Relaxed crystal structures

MnTiO3 (R3c), relaxed in PBE:
{"group": "R3c", "cell": {"a": 5.176, "c": 14.015}, "sites": [["Mn", "6a", 0, 0, 0.282], ["Ti", "6a", 0, 0, -0.0009], ["O", "18b", 0.0463, 0.3425, 0.0606]]}

MnP2O6 (C2), relaxed in PBE:
{"group": "C2", "cell": {"a": 9.95, "b": 4.604, "c": 5.769, "beta": 89.49}, "sites": [["Mn", "2a", 0, 0.494, 0], ["P", "4c", 0.2608, 0.3068, 0.3345], ["O", "4c", 0.1417, 0.2725, 0.1785], ["O", "4c", 0.3971, 0.2293, 0.2402], ["O", "4c", 0.2678, 0.6391, 0.4236]]}

MnSO4 (Pc), relaxed in PBE:
{"group": "Pn", "cell": {"a": 7.484, "b": 5.405, "c": 5.322, "beta": 89.9}, "sites": [["Mn", "2a", 0.875, 0.7047, 0.5], ["S", "2a", 0.1247, 0.7963, 0.0023], ["O", "2a", 0.0915, 0.7635, 0.2773], ["O", "2a", 0.9602, 0.7227, 0.8626], ["O", "2a", 0.1662, 0.0606, 0.9456], ["O", "2a", 0.2804, 0.6408, 0.9249]]}

MnSO4 (Cc), relaxed in PBE:
{"group": "Cc", "cell": {"a": 5.329, "b": 9.32, "c": 8.862, "beta": 90.54}, "sites": [["Mn", "4a", 0, 0.3339, 0.375], ["S", "4a", 0.0029, 0.3357, 0.0013], ["O", "4a", 0.1124, 0.3448, 0.1567], ["O", "4a", 0.8802, 0.4742, 0.9583], ["O", "4a", 0.2088, 0.3054, 0.8925], ["O", "4a", 0.8113, 0.219, -0.0029]]}
